Relaxed structures: BaAs2P

In BaAs2P, one P atom in 8 was replaced by Si or S. All runs used one cell of 32 atoms, in which the atoms and the lattice relaxed.

BaAs2P (C2/m), relaxed in r2SCAN:
{"group": "C2/m", "cell": {"a": 11.886, "b": 7.991, "c": 4.983, "beta": 113.11}, "sites": [["As", "8j", 0.0912, 0.2632, 0.7272], ["Ba", "4i", 0.1739, 0, 0.3251], ["P", "4i", 0.0925, 0.5, 0.9956]]}

Si substituting for P in BaAs2P (C2/m), 1 in 8, relaxed in r2SCAN:
32
Lattice="-1.963 8.0176 4.5525 -1.963 -8.0176 4.5525 11.911 0 0.1247" pbc="T T T"
P 4.841 0 0.076
As 4.352 -1.903 1.294
As 4.352 1.903 1.294
As 10.276 -2.112 1.353
As 10.276 2.112 1.353
Ba 1.404 0 1.461
Ba 2.547 -3.977 3.126
Ba 2.547 3.977 3.126
Ba 8.499 0 3.192
As -0.359 -2.114 3.313
As -0.359 2.114 3.313
As 5.65 -1.91 3.36
As 5.65 1.91 3.36
P -0.862 -4.013 4.539
P -0.862 4.013 4.539
Si 2.898 0 4.639
P 5.176 0 4.587
P 8.835 -4.016 4.678
P 8.835 4.016 4.678
As 8.329 -2.121 5.906
As 2.345 -1.945 5.889
As 2.345 1.945 5.889
As 8.329 2.121 5.906
Ba -0.482 0 6.044
Ba 5.422 -3.985 6.122
Ba 5.422 3.985 6.122
Ba 6.542 0 7.708
As -2.304 -2.117 7.858
As -2.304 2.117 7.858
As 3.642 -1.916 7.966
As 3.642 1.916 7.966
P 3.134 0 9.162

Si substituting for P in BaAs2P (C2/m), 1 in 8, relaxed in PBEsol:
32
Lattice="-1.9482 7.9282 4.4994 -1.9482 -7.9282 4.4994 11.6122 0 0.0332" pbc="T T T"
P 6.911 0 0.062
As 9.972 -2.071 1.23
As 4.201 -1.902 1.211
As 4.201 1.902 1.211
As 9.972 2.071 1.23
Ba 1.324 0 1.429
Ba 2.488 -3.929 3.057
Ba 8.287 0 3.079
Ba 2.488 3.929 3.057
As -0.346 -2.071 3.288
As 5.512 -1.908 3.285
As 5.512 1.908 3.285
As -0.346 2.071 3.288
P -0.849 -3.966 4.528
P 8.557 -3.971 4.493
Si 2.763 0 4.487
P 5.035 0 4.522
P -0.849 3.966 4.528
P 8.557 3.971 4.493
As 8.051 -2.078 5.732
As 8.051 2.078 5.732
As 2.222 -1.941 5.766
As 2.222 1.941 5.766
Ba 5.209 -3.932 5.993
Ba -0.543 0 5.957
Ba 5.209 3.932 5.993
Ba 6.348 0 7.545
As -2.273 -2.074 7.785
As -2.273 2.074 7.785
As 3.518 -1.917 7.854
As 3.518 1.917 7.854
P 0.805 0 8.986

Si substituting for P in BaAs2P (C2/m), 1 in 8, relaxed in HSE06:
32
Lattice="-1.965 8.0123 4.5293 -1.965 -8.0123 4.5293 11.8827 0 0.1068" pbc="T T T"
P 4.83 0 0.064
As 10.253 -2.114 1.329
As 4.339 -1.896 1.285
As 4.339 1.896 1.285
As 10.253 2.114 1.329
Ba 1.386 0 1.445
Ba 2.541 -3.977 3.099
Ba 2.541 3.977 3.099
Ba 8.483 0 3.16
As -0.358 -2.116 3.306
As 5.638 -1.905 3.344
As 5.638 1.905 3.344
As -0.358 2.116 3.306
P -0.869 -4.011 4.525
P -0.869 4.011 4.525
P 8.811 -4.017 4.63
Si 2.898 0 4.593
P 5.173 0 4.571
P 8.811 4.017 4.63
As 2.314 -1.939 5.843
As 2.314 1.939 5.843
As 8.294 -2.13 5.853
As 8.294 2.13 5.853
Ba -0.501 0 6.017
Ba 5.396 -3.99 6.084
Ba 5.396 3.99 6.084
Ba 6.524 0 7.651
As -2.308 -2.125 7.816
As -2.308 2.125 7.816
As 3.62 -1.91 7.905
As 3.62 1.91 7.905
P 3.107 0 9.105

S substituting for P in BaAs2P (C2/m), 1 in 8, relaxed in r2SCAN:
32
Lattice="-1.9956 8.0102 4.5506 -1.9956 -8.0102 4.5506 12.003 0 0.0803" pbc="T T T"
P 4.861 0 0.041
As 10.363 -2.107 1.294
As 4.358 -1.895 1.271
As 4.358 1.895 1.271
As 10.363 2.107 1.294
Ba 1.439 0 1.518
Ba 2.493 -3.975 3.12
Ba 8.599 0 3.143
Ba 2.493 3.975 3.12
As -0.38 -2.114 3.307
As 5.693 -1.906 3.314
As 5.693 1.906 3.314
As -0.38 2.114 3.307
P -0.887 -4.008 4.54
P 5.589 0 4.528
P -0.887 4.008 4.54
P 8.897 -4.006 4.64
P 8.897 4.006 4.64
S 2.57 0 4.693
As 8.392 -2.112 5.872
As 2.256 -1.907 5.9
As 2.256 1.907 5.9
As 8.392 2.112 5.872
Ba -0.553 0 6.024
Ba 5.485 -3.982 6.064
Ba 5.485 3.982 6.064
Ba 6.603 0 7.659
As -2.344 -2.106 7.885
As 3.656 -1.871 7.875
As 3.656 1.871 7.875
As -2.344 2.106 7.885
P 3.114 0 9.136

S substituting for P in BaAs2P (C2/m), 1 in 8, relaxed in PBEsol:
32
Lattice="-1.9689 7.8889 4.5219 -1.9689 -7.8889 4.5219 11.5861 0 -0.0325" pbc="T T T"
P 6.884 0 0.02
As 9.965 -2.049 1.162
As 4.16 -1.9 1.172
As 4.16 1.9 1.172
As 9.965 2.049 1.162
Ba 1.361 0 1.48
Ba 2.435 -3.934 3.044
Ba 8.293 0 3.014
Ba 2.435 3.934 3.044
As -0.351 -2.045 3.312
As 5.426 -1.896 3.293
As 5.426 1.896 3.293
As -0.351 2.045 3.312
P 8.506 -3.939 4.458
S 2.733 0 4.538
P 5.035 0 4.511
P 8.506 3.939 4.458
P -0.86 -3.937 4.555
P -0.86 3.937 4.555
As 7.992 -2.046 5.699
As 2.2 -1.921 5.729
As 2.2 1.921 5.729
As 7.992 2.046 5.699
Ba 5.186 -3.947 5.978
Ba -0.649 0 5.985
Ba 5.186 3.947 5.978
Ba 6.322 0 7.543
As 3.491 -1.879 7.805
As 3.491 1.879 7.805
As -2.317 -2.049 7.85
As -2.317 2.049 7.85
P 0.727 0 8.975

S substituting for P in BaAs2P (C2/m), 1 in 8, relaxed in HSE06:
32
Lattice="-2.0004 8.0041 4.5365 -2.0004 -8.0041 4.5365 11.9594 0 0.0482" pbc="T T T"
P 7.075 0 0.033
As 4.328 -1.886 1.239
As 4.328 1.886 1.239
As 10.317 -2.111 1.26
As 10.317 2.111 1.26
Ba 1.42 0 1.517
Ba 2.48 -3.973 3.094
Ba 8.562 0 3.105
Ba 2.48 3.973 3.094
As -0.384 -2.121 3.302
As 5.667 -1.9 3.274
As 5.667 1.9 3.274
As -0.384 2.121 3.302
P -0.901 -4.007 4.531
P 5.559 0 4.484
P -0.901 4.007 4.531
P 8.851 -4.004 4.59
P 8.851 4.004 4.59
S 2.592 0 4.678
As 8.339 -2.115 5.817
As 8.339 2.115 5.817
As 2.239 -1.898 5.866
As 2.239 1.898 5.866
Ba 5.44 -3.972 6.031
Ba -0.567 0 6.002
Ba 5.44 3.972 6.031
Ba 6.562 0 7.606
As -2.358 -2.108 7.861
As 3.624 -1.864 7.852
As 3.624 1.864 7.852
As -2.358 2.108 7.861
P 0.846 0 9.085
